Relaxed structures from a DFT study of S on C's site at the intrinsic stacking fault on (111) in C (Fd-3m)

They can include metastable forms, forms that only their symmetry keeps from distorting, and reference structures, such as a clean host or a free molecule. Many lattices were held, and may come from another functional. Learned potentials proposed many of the starting structures, and made any amorphous part.

A periodic cell with the fault and a point defect at one site (263 C and 1 S atoms), relaxed in r2SCAN:
264
Lattice="7.5537 -4.3611 0 0 8.7223 0 0 0 22.6721" pbc="T T T"
S 0.149 0.086 0.091
C 6.265 -2.193 1.536
C 2.458 -0.001 1.492
C 5.007 -0.011 1.518
C 7.534 -0.019 1.519
C 1.229 2.129 1.492
C 3.754 2.167 1.515
C 2.494 4.342 1.518
C 1.233 6.522 1.536
C 3.751 6.534 1.519
C 6.262 2.155 1.552
C 4.997 4.345 1.552
C 7.397 4.27 1.773
C 3.735 -0.739 2.023
C 6.267 -0.741 2.039
C 2.482 1.433 2.02
C 5.003 1.43 2.042
C 7.527 1.431 2.047
C 1.228 3.604 2.023
C 3.74 3.617 2.042
C 2.492 5.797 2.039
C 5.003 5.803 2.047
C 7.498 -2.938 2.092
C 1.204 7.962 2.092
C 6.195 3.576 2.154
C 7.512 -2.92 3.614
C 3.739 -0.743 3.577
C 6.263 -0.743 3.585
C 2.482 1.433 3.576
C 4.997 1.431 3.593
C 7.521 1.431 3.592
C 1.226 3.609 3.577
C 3.738 3.612 3.593
C 2.488 5.795 3.585
C 5 5.798 3.592
C 1.227 7.966 3.615
C 6.216 3.589 3.657
C 5.001 -1.469 4.096
C 7.519 -1.469 4.108
C 1.225 0.707 4.107
C 3.74 0.706 4.095
C 6.261 0.707 4.102
C 2.481 2.886 4.095
C 4.98 2.875 4.14
C 7.511 2.878 4.126
C 1.229 5.065 4.096
C 3.743 5.068 4.102
C 6.248 5.065 4.126
C 2.488 7.246 4.108
C 5.006 -1.468 5.64
C 7.525 -1.466 5.645
C 1.231 0.71 5.644
C 3.745 0.709 5.641
C 6.265 0.71 5.643
C 2.487 2.889 5.641
C 1.232 5.069 5.64
C 3.747 5.071 5.643
C 2.493 7.249 5.645
C 4.992 2.882 5.664
C 7.523 2.885 5.654
C 6.26 5.072 5.654
C 6.266 -2.194 6.157
C 2.491 -0.017 6.156
C 5.008 -0.016 6.154
C 7.527 -0.015 6.156
C 1.231 2.166 6.156
C 3.742 2.16 6.165
C 6.263 2.161 6.164
C 2.49 4.344 6.154
C 5.003 4.343 6.164
C 7.526 4.345 6.159
C 1.233 6.523 6.157
C 3.751 6.526 6.156
C 6.274 -2.191 7.695
C 2.498 -0.013 7.694
C 5.015 -0.012 7.693
C 7.534 -0.011 7.694
C 1.238 2.169 7.694
C 3.751 2.166 7.699
C 6.273 2.166 7.698
C 2.497 4.348 7.693
C 5.013 4.349 7.698
C 7.533 4.349 7.695
C 1.24 6.528 7.695
C 3.758 6.529 7.694
C 7.535 -2.918 8.206
C 3.759 -0.738 8.206
C 6.276 -0.737 8.207
C 2.498 1.442 8.21
C 5.016 1.442 8.209
C 7.536 1.442 8.208
C 1.241 3.624 8.206
C 3.757 3.622 8.209
C 6.276 3.623 8.208
C 2.5 5.803 8.207
C 5.017 5.804 8.208
C 1.241 7.984 8.206
C 7.543 -2.914 9.743
C 3.766 -0.733 9.743
C 6.284 -0.733 9.743
C 2.506 1.446 9.744
C 5.024 1.447 9.744
C 7.543 1.447 9.743
C 1.248 3.628 9.743
C 3.765 3.628 9.744
C 6.284 3.628 9.743
C 2.508 5.808 9.743
C 5.025 5.809 9.743
C 1.249 7.989 9.743
C 5.028 -1.459 10.26
C 7.545 -1.459 10.259
C 1.25 0.721 10.26
C 3.768 0.721 10.26
C 6.286 0.722 10.26
C 2.509 2.902 10.26
C 5.027 2.902 10.26
C 7.546 2.902 10.259
C 1.251 5.083 10.26
C 3.769 5.083 10.26
C 6.286 5.083 10.259
C 2.51 7.263 10.259
C 6.296 -3.634 11.818
C 2.519 -1.454 11.819
C 5.037 -1.453 11.819
C 1.259 0.727 11.819
C 3.778 0.727 11.819
C 6.296 0.727 11.819
C 0.001 2.908 11.818
C 2.518 2.908 11.819
C 5.037 2.908 11.818
C 1.26 5.088 11.818
C 3.778 5.088 11.819
C 0.001 7.269 11.818
C 5.039 -2.906 12.339
C 1.262 -0.726 12.339
C 3.78 -0.725 12.339
C 6.298 -0.725 12.339
C 0.003 1.455 12.339
C 2.521 1.455 12.339
C 5.039 1.455 12.339
C 1.262 3.636 12.339
C 3.78 3.636 12.339
C 6.299 3.636 12.338
C 0.003 5.816 12.339
C 2.521 5.816 12.339
C 5.048 -2.9 13.898
C 1.271 -0.72 13.898
C 3.789 -0.72 13.897
C 6.306 -0.72 13.898
C 0.012 1.461 13.898
C 2.53 1.461 13.898
C 5.049 1.461 13.897
C 1.271 3.641 13.897
C 3.79 3.642 13.897
C 6.308 3.642 13.896
C 0.012 5.822 13.898
C 2.53 5.821 13.898
C 6.309 -3.626 14.414
C 2.533 -1.447 14.414
C 5.05 -1.445 14.415
C 1.273 0.735 14.414
C 3.793 0.735 14.413
C 6.309 0.735 14.415
C 0.014 2.916 14.414
C 2.533 2.917 14.413
C 5.053 2.917 14.412
C 1.273 5.095 14.414
C 3.792 5.096 14.415
C 0.015 7.277 14.414
C 2.54 -1.443 15.949
C 1.281 0.74 15.949
C 3.802 0.74 15.946
C 0.021 2.921 15.949
C 2.542 2.922 15.946
C 5.062 2.923 15.945
C 6.317 -3.621 15.951
C 5.057 -1.441 15.95
C 6.317 0.74 15.951
C 1.281 5.099 15.95
C 3.8 5.1 15.951
C 0.023 7.281 15.951
C 3.801 -2.168 16.464
C 6.317 -2.165 16.462
C 0.023 0.013 16.463
C 2.544 0.013 16.457
C 5.06 0.014 16.463
C 1.283 2.197 16.458
C 3.81 2.199 16.452
C 6.321 2.196 16.464
C 0.023 4.375 16.464
C 2.543 4.375 16.463
C 5.062 4.376 16.464
C 1.283 6.553 16.462
C 3.806 -2.165 18.004
C 6.322 -2.161 17.999
C 0.03 0.017 18.001
C 2.554 0.018 17.99
C 5.067 0.018 18.001
C 1.293 2.203 17.99
C 3.82 2.206 17.98
C 6.328 2.199 18.005
C 0.029 4.378 18.004
C 2.549 4.378 18.001
C 5.068 4.38 18.005
C 1.29 6.555 17.999
C 5.066 -2.888 18.518
C 1.294 -0.714 18.503
C 3.809 -0.71 18.512
C 6.323 -0.708 18.517
C 0.028 1.477 18.503
C 2.574 1.486 18.475
C 5.073 1.475 18.511
C 1.29 3.653 18.512
C 3.814 3.655 18.511
C 6.328 3.654 18.523
C 0.032 5.832 18.518
C 2.549 5.83 18.517
C 1.308 -0.705 20.031
C 0.043 1.485 20.031
C 2.589 1.495 19.981
C 5.068 -2.884 20.061
C 3.812 -0.707 20.052
C 6.325 -0.706 20.06
C 5.076 1.475 20.055
C 1.294 3.654 20.052
C 3.816 3.658 20.055
C 6.331 3.655 20.074
C 0.036 5.831 20.061
C 2.551 5.83 20.06
C 1.352 0.781 20.452
C 6.332 -3.609 20.575
C 2.552 -1.439 20.565
C 5.064 -1.432 20.577
C 6.327 0.747 20.579
C 3.822 0.752 20.551
C 0.03 2.929 20.565
C 2.562 2.934 20.551
C 5.07 2.927 20.581
C 1.292 5.101 20.577
C 3.81 5.106 20.579
C 0.041 7.288 20.575
C 1.432 0.826 21.887
C 6.259 -3.558 22.124
C 2.54 -1.442 22.108
C 5.044 -1.425 22.128
C 3.817 0.745 22.104
C 6.314 0.732 22.13
C 0.021 2.92 22.108
C 2.554 2.932 22.104
C 5.062 2.922 22.131
C 1.288 5.08 22.128
C 3.792 5.102 22.13
C 0.049 7.199 22.124
C 3.786 -2.169 22.641
C 6.294 -2.145 22.649
C 2.559 0.025 22.582
C 5.048 0.015 22.638
C 1.301 2.204 22.582
C 3.795 2.191 22.635
C 0.015 4.363 22.641
C 2.537 4.364 22.638
C 1.29 6.522 22.649
C 6.306 2.183 22.661
C 5.043 4.369 22.661

A periodic cell with the fault and a point defect at one site (263 C and 1 S atoms), relaxed in r2SCAN:
264
Lattice="7.5537 -4.3611 0 0 8.7223 0 0 0 22.6721" pbc="T T T"
C 3.782 -2.179 1.512
C 6.3 -2.179 1.513
C 0.005 0.002 1.512
C 2.523 0.002 1.512
C 5.041 0.002 1.512
C 1.264 2.182 1.512
C 3.782 2.182 1.512
C 6.3 2.182 1.512
C 0.005 4.363 1.512
C 2.523 4.363 1.512
C 5.041 4.363 1.512
C 1.264 6.543 1.513
C 5.041 -2.905 2.025
C 1.264 -0.725 2.025
C 3.782 -0.725 2.025
C 6.3 -0.725 2.025
C 0.005 1.456 2.025
C 2.524 1.456 2.025
C 5.042 1.456 2.025
C 1.264 3.636 2.025
C 3.783 3.637 2.025
C 6.301 3.637 2.025
C 0.005 5.817 2.025
C 2.523 5.816 2.025
C 5.042 -2.904 3.565
C 1.266 -0.724 3.565
C 3.783 -0.724 3.564
C 6.301 -0.724 3.565
C 0.007 1.457 3.565
C 2.525 1.457 3.565
C 5.043 1.457 3.565
C 1.266 3.637 3.564
C 3.784 3.637 3.565
C 6.302 3.638 3.564
C 0.007 5.817 3.565
C 2.525 5.817 3.565
C 6.302 -3.631 4.078
C 2.525 -1.451 4.077
C 5.042 -1.45 4.078
C 1.266 0.73 4.078
C 3.785 0.73 4.077
C 6.302 0.73 4.079
C 0.007 2.911 4.077
C 2.526 2.911 4.077
C 5.045 2.912 4.077
C 1.266 5.09 4.078
C 3.784 5.091 4.079
C 0.007 7.271 4.078
C 6.302 -3.63 5.618
C 2.527 -1.451 5.616
C 5.042 -1.449 5.617
C 1.268 0.731 5.618
C 3.788 0.732 5.615
C 6.303 0.731 5.62
C 0.007 2.912 5.616
C 2.529 2.913 5.615
C 5.048 2.913 5.615
C 1.267 5.089 5.617
C 3.786 5.092 5.62
C 0.008 7.271 5.618
C 3.785 -2.177 6.133
C 6.299 -2.174 6.127
C 0.008 0.003 6.13
C 2.53 0.003 6.127
C 5.045 0.005 6.133
C 1.269 2.187 6.127
C 3.793 2.189 6.124
C 6.305 2.185 6.134
C 0.008 4.364 6.133
C 2.527 4.365 6.133
C 5.046 4.366 6.134
C 1.268 6.541 6.127
C 3.786 -2.176 7.675
C 6.297 -2.171 7.664
C 0.007 0.004 7.669
C 2.534 0.004 7.663
C 5.045 0.006 7.676
C 1.272 2.191 7.663
C 3.797 2.192 7.657
C 6.307 2.186 7.679
C 0.009 4.365 7.675
C 2.529 4.365 7.676
C 5.047 4.367 7.679
C 1.269 6.538 7.664
C 5.043 -2.901 8.19
C 7.552 -2.891 8.164
C 3.787 -0.722 8.189
C 6.301 -0.72 8.188
C 2.55 1.471 8.157
C 5.048 1.461 8.189
C 1.269 3.64 8.189
C 3.79 3.64 8.189
C 6.306 3.64 8.197
C 0.01 5.817 8.19
C 2.528 5.816 8.188
C 1.273 7.985 8.164
C 5.04 -2.899 9.732
C 7.549 -2.881 9.686
C 3.787 -0.722 9.736
C 6.298 -0.719 9.732
C 2.566 1.481 9.679
C 5.047 1.459 9.735
C 1.269 3.639 9.735
C 3.788 3.64 9.735
C 6.308 3.641 9.748
C 0.01 5.814 9.732
C 2.527 5.812 9.732
C 1.28 7.977 9.686
C 1.304 0.752 10.067
C 2.532 -1.46 10.248
C 0.002 2.922 10.248
C 2.531 2.912 10.25
C 6.306 -3.624 10.265
C 5.04 -1.449 10.255
C 3.789 0.734 10.25
C 6.301 0.731 10.253
C 5.046 2.913 10.259
C 1.266 5.088 10.255
C 3.784 5.091 10.253
C 0.014 7.272 10.265
S 0.99 0.571 11.674
C 5.023 -1.448 11.825
C 7.528 -1.414 11.828
C 3.787 0.741 11.829
C 6.287 0.722 11.823
C 7.545 2.843 11.838
C 2.535 2.908 11.829
C 5.039 2.909 11.826
C 1.257 5.073 11.825
C 3.769 5.083 11.823
C 6.235 5.112 11.838
C 2.54 7.226 11.828
C 3.773 -0.723 12.349
C 6.27 -0.707 12.346
C 5.049 1.453 12.344
C 1.261 3.628 12.349
C 3.783 3.645 12.344
C 2.524 5.783 12.346
C 7.399 -2.798 12.419
C 7.537 1.406 12.353
C 2.635 1.521 12.403
C 6.292 3.632 12.359
C 4.987 5.823 12.353
C 1.276 7.806 12.419
C 7.528 -2.887 13.943
C 3.774 -0.725 13.917
C 6.286 -0.722 13.917
C 7.548 1.437 13.918
C 2.542 1.467 13.911
C 5.038 1.453 13.914
C 1.259 3.63 13.917
C 3.777 3.636 13.914
C 6.292 3.633 13.919
C 2.518 5.804 13.917
C 5.019 5.817 13.918
C 1.264 7.962 13.943
C 5.029 -1.453 14.435
C 7.548 -1.444 14.447
C 1.254 0.724 14.42
C 3.781 0.728 14.44
C 6.29 0.725 14.439
C 2.521 2.909 14.44
C 5.034 2.906 14.434
C 7.548 2.895 14.444
C 1.257 5.081 14.435
C 3.773 5.085 14.439
C 6.282 5.089 14.444
C 2.523 7.258 14.447
C 5.034 -1.454 15.976
C 7.551 -1.449 15.98
C 1.256 0.725 15.965
C 3.778 0.725 15.976
C 6.292 0.726 15.978
C 2.518 2.909 15.976
C 5.034 2.906 15.975
C 7.55 2.903 15.978
C 1.258 5.086 15.976
C 3.775 5.086 15.978
C 6.289 5.087 15.978
C 2.521 7.263 15.98
C 6.292 -2.18 16.49
C 2.518 -0.002 16.485
C 5.035 -0.001 16.491
C 7.552 0.001 16.492
C 1.258 2.18 16.485
C 3.776 2.18 16.489
C 6.292 2.179 16.491
C 2.517 4.36 16.492
C 5.033 4.359 16.491
C 7.552 4.359 16.486
C 1.259 6.539 16.49
C 3.777 6.539 16.492
C 3.778 -2.182 18.03
C 6.295 -2.181 18.029
C 0 -0.001 18.027
C 2.518 0 18.026
C 5.036 -0.001 18.03
C 1.259 2.179 18.026
C 3.777 2.18 18.028
C 6.294 2.18 18.029
C 0 4.362 18.03
C 2.518 4.361 18.03
C 5.036 4.36 18.029
C 1.259 6.541 18.029
C 5.037 -2.908 18.543
C 1.26 -0.727 18.54
C 3.777 -0.727 18.541
C 6.296 -0.727 18.543
C 0.001 1.453 18.54
C 2.518 1.453 18.54
C 5.036 1.453 18.542
C 1.26 3.634 18.541
C 3.777 3.634 18.542
C 6.295 3.634 18.541
C 0 5.815 18.543
C 2.519 5.814 18.543
C 5.038 -2.907 20.081
C 1.261 -0.727 20.08
C 3.779 -0.727 20.081
C 6.297 -0.727 20.081
C 0.002 1.454 20.08
C 2.52 1.454 20.08
C 5.038 1.454 20.081
C 1.261 3.634 20.081
C 3.779 3.634 20.081
C 6.297 3.635 20.081
C 0.002 5.815 20.081
C 2.52 5.815 20.081
C 6.297 -3.634 20.593
C 2.52 -1.453 20.593
C 5.038 -1.453 20.593
C 1.262 0.727 20.593
C 3.779 0.727 20.593
C 6.297 0.727 20.594
C 0.003 2.907 20.593
C 2.52 2.907 20.593
C 5.038 2.908 20.593
C 1.261 5.088 20.593
C 3.779 5.088 20.594
C 0.003 7.269 20.593
C 6.298 -3.633 22.132
C 2.521 -1.453 22.132
C 5.039 -1.453 22.132
C 1.263 0.728 22.132
C 3.78 0.728 22.132
C 6.298 0.728 22.132
C 0.004 2.908 22.132
C 2.521 2.908 22.132
C 5.04 2.908 22.132
C 1.263 5.089 22.132
C 3.78 5.089 22.132
C 0.004 7.27 22.132
C 3.781 -2.179 22.645
C 6.299 -2.179 22.645
C 0.004 0.001 22.645
C 2.522 0.001 22.645
C 5.04 0.001 22.645
C 1.263 2.181 22.645
C 3.781 2.182 22.645
C 6.299 2.182 22.645
C 0.004 4.362 22.645
C 2.522 4.362 22.645
C 5.04 4.362 22.645
C 1.263 6.543 22.645

A periodic cell with the fault and a point defect at one site (263 C and 1 S atoms), relaxed in r2SCAN:
264
Lattice="7.5537 -4.3611 0 0 8.7223 0 0 0 22.6721" pbc="T T T"
C 3.776 -2.18 1.512
C 6.294 -2.18 1.512
C 0 0.001 1.512
C 2.517 0.001 1.512
C 5.035 0.001 1.512
C 1.259 2.181 1.512
C 3.777 2.181 1.513
C 6.295 2.181 1.512
C 0 4.361 1.512
C 2.518 4.362 1.512
C 5.036 4.362 1.512
C 1.259 6.542 1.513
C 5.035 -2.906 2.025
C 1.258 -0.726 2.025
C 3.776 -0.726 2.025
C 6.294 -0.726 2.025
C -0.001 1.454 2.025
C 2.517 1.454 2.025
C 5.035 1.454 2.026
C 1.258 3.635 2.025
C 3.776 3.635 2.025
C 6.294 3.635 2.025
C -0.001 5.815 2.025
C 2.517 5.815 2.026
C 5.033 -2.906 3.565
C 7.552 -2.906 3.565
C 1.257 -0.726 3.565
C 3.774 -0.725 3.564
C 6.292 -0.725 3.565
C 2.516 1.455 3.565
C 5.034 1.455 3.565
C 7.552 1.454 3.565
C 1.257 3.635 3.564
C 3.776 3.636 3.565
C 6.293 3.636 3.564
C 2.516 5.816 3.565
C 6.292 -3.633 4.077
C 2.516 -1.453 4.078
C 5.031 -1.451 4.077
C 7.551 -1.452 4.077
C 1.257 0.728 4.078
C 3.775 0.729 4.078
C 6.292 0.728 4.079
C 2.516 2.91 4.078
C 5.035 2.91 4.078
C 7.551 2.908 4.078
C 1.257 5.088 4.078
C 3.775 5.09 4.079
C 6.289 -3.631 5.615
C 2.515 -1.453 5.618
C 5.029 -1.449 5.616
C 7.548 -1.45 5.615
C 1.255 0.729 5.618
C 3.775 0.73 5.618
C 6.291 0.729 5.621
C 2.516 2.911 5.617
C 5.035 2.911 5.617
C 7.55 2.908 5.617
C 1.256 5.088 5.617
C 3.773 5.091 5.621
C 3.772 -2.177 6.134
C 6.284 -2.174 6.124
C 2.515 0.002 6.131
C 5.031 0.003 6.134
C 7.549 0.002 6.133
C 1.254 2.186 6.128
C 3.778 2.186 6.128
C 6.292 2.183 6.133
C 2.515 4.363 6.133
C 5.032 4.364 6.133
C 7.547 4.363 6.127
C 1.255 6.539 6.128
C 3.77 -2.177 7.679
C 6.279 -2.172 7.658
C 2.516 0.002 7.669
C 5.03 0.004 7.679
C 7.548 0.002 7.676
C 1.251 2.19 7.663
C 3.78 2.188 7.664
C 6.291 2.183 7.676
C 2.514 4.363 7.676
C 5.031 4.365 7.676
C 7.542 4.364 7.663
C 1.254 6.536 7.664
C 5.029 -2.903 8.19
C 7.527 -2.892 8.158
C 3.77 -0.723 8.198
C 6.287 -0.723 8.19
C 2.524 1.468 8.164
C 5.034 1.458 8.19
C 7.549 1.453 8.189
C 1.254 3.638 8.19
C 3.776 3.639 8.189
C 6.29 3.637 8.19
C 2.513 5.815 8.19
C 1.25 7.983 8.164
C 5.029 -2.904 9.735
C 7.51 -2.882 9.679
C 3.769 -0.722 9.748
C 6.288 -0.723 9.735
C 7.549 1.449 9.733
C 2.527 1.478 9.687
C 5.036 1.46 9.733
C 1.254 3.638 9.736
C 3.779 3.641 9.733
C 6.289 3.637 9.736
C 2.513 5.812 9.733
C 1.243 7.975 9.686
C 1.218 0.75 10.067
C 2.52 2.92 10.249
C 7.545 2.899 10.249
C 6.288 -3.628 10.251
C 5.03 -1.45 10.259
C 7.545 -1.45 10.251
C 3.771 0.735 10.265
C 6.292 0.728 10.254
C 5.037 2.911 10.255
C 1.257 5.086 10.255
C 3.775 5.09 10.254
C 2.508 7.27 10.265
S 1.533 0.569 11.675
C 6.289 -3.622 11.829
C 5.037 -1.454 11.826
C 7.541 -1.455 11.829
C 3.842 0.749 11.838
C 6.307 0.72 11.824
C 2.548 2.945 11.829
C 5.053 2.911 11.825
C 7.536 2.863 11.829
C 1.265 5.072 11.825
C 3.789 5.081 11.824
C 2.531 7.202 11.838
C 6.293 -0.718 12.345
C 7.552 1.42 12.346
C 1.261 3.626 12.349
C 6.303 3.637 12.349
C 3.805 3.653 12.346
C 5.027 5.812 12.345
C 7.441 -2.842 12.403
C 3.784 -0.731 12.359
C 5.089 1.46 12.354
C 2.677 1.561 12.42
C 2.539 5.766 12.353
C 1.246 7.804 12.419
C 7.534 -2.896 13.911
C 3.783 -0.73 13.919
C 6.298 -0.726 13.914
C 2.548 1.472 13.943
C 5.057 1.454 13.918
C 1.263 3.629 13.917
C 3.79 3.638 13.917
C 6.302 3.634 13.917
C 0.004 5.802 13.917
C 2.528 5.797 13.918
C 5.037 5.812 13.914
C 1.258 7.961 13.943
C 6.295 -3.635 14.44
C 5.041 -1.456 14.434
C 1.268 0.722 14.42
C 3.794 0.726 14.444
C 6.303 0.722 14.439
C 0.001 2.908 14.44
C 2.528 2.915 14.447
C 5.046 2.907 14.435
C 7.553 2.895 14.447
C 1.265 5.08 14.436
C 3.785 5.084 14.439
C 2.528 7.255 14.444
C 5.042 -1.457 15.975
C 1.266 0.723 15.965
C 3.787 0.724 15.978
C 6.301 0.723 15.978
C 0.004 2.907 15.976
C 2.525 2.911 15.981
C 5.042 2.906 15.976
C 1.264 5.084 15.976
C 3.783 5.085 15.978
C 6.297 5.085 15.976
C 0.001 7.262 15.98
C 2.525 7.262 15.979
C 3.784 -2.184 16.491
C 6.299 -2.183 16.489
C 0.004 -0.003 16.485
C 2.524 -0.003 16.486
C 5.043 -0.003 16.491
C 1.264 2.179 16.485
C 3.783 2.18 16.49
C 6.298 2.177 16.492
C 0.005 4.359 16.492
C 2.523 4.361 16.493
C 5.041 4.359 16.491
C 1.263 6.537 16.49
C 3.782 -2.183 18.029
C 6.299 -2.182 18.028
C 0.005 -0.002 18.026
C 2.522 -0.002 18.027
C 5.04 -0.002 18.029
C 1.263 2.178 18.026
C 3.781 2.179 18.029
C 6.298 2.178 18.03
C 0.004 4.359 18.03
C 2.522 4.36 18.03
C 5.04 4.359 18.03
C 1.263 6.539 18.029
C 5.04 -2.909 18.542
C 1.263 -0.728 18.54
C 3.781 -0.729 18.541
C 6.299 -0.729 18.542
C 0.004 1.452 18.54
C 2.522 1.452 18.54
C 5.039 1.452 18.542
C 1.263 3.632 18.541
C 3.781 3.633 18.543
C 6.299 3.633 18.541
C 0.004 5.813 18.543
C 2.522 5.814 18.543
C 5.039 -2.909 20.081
C 1.262 -0.728 20.08
C 3.779 -0.728 20.081
C 6.298 -0.728 20.081
C 0.003 1.452 20.08
C 2.52 1.453 20.08
C 5.038 1.452 20.081
C 1.262 3.633 20.08
C 3.78 3.633 20.081
C 6.298 3.633 20.08
C 0.003 5.814 20.081
C 2.521 5.814 20.081
C 6.297 -3.635 20.593
C 2.52 -1.455 20.593
C 5.038 -1.455 20.593
C 1.261 0.726 20.592
C 3.779 0.726 20.593
C 6.297 0.726 20.594
C 0.002 2.906 20.593
C 2.52 2.906 20.593
C 5.038 2.906 20.593
C 1.261 5.087 20.593
C 3.779 5.087 20.594
C 0.003 7.268 20.593
C 6.296 -3.634 22.132
C 2.519 -1.454 22.132
C 5.037 -1.454 22.132
C 1.26 0.727 22.132
C 3.778 0.727 22.132
C 6.296 0.727 22.132
C 0.001 2.907 22.132
C 2.519 2.907 22.132
C 5.037 2.907 22.132
C 1.26 5.088 22.132
C 3.778 5.088 22.132
C 0.001 7.268 22.132
C 3.778 -2.181 22.645
C 6.295 -2.181 22.645
C 0.001 0 22.645
C 2.518 0 22.645
C 5.036 0 22.645
C 1.26 2.18 22.645
C 3.778 2.181 22.645
C 6.296 2.18 22.645
C 0.001 4.361 22.645
C 2.519 4.361 22.645
C 5.037 4.361 22.645
C 1.26 6.542 22.645
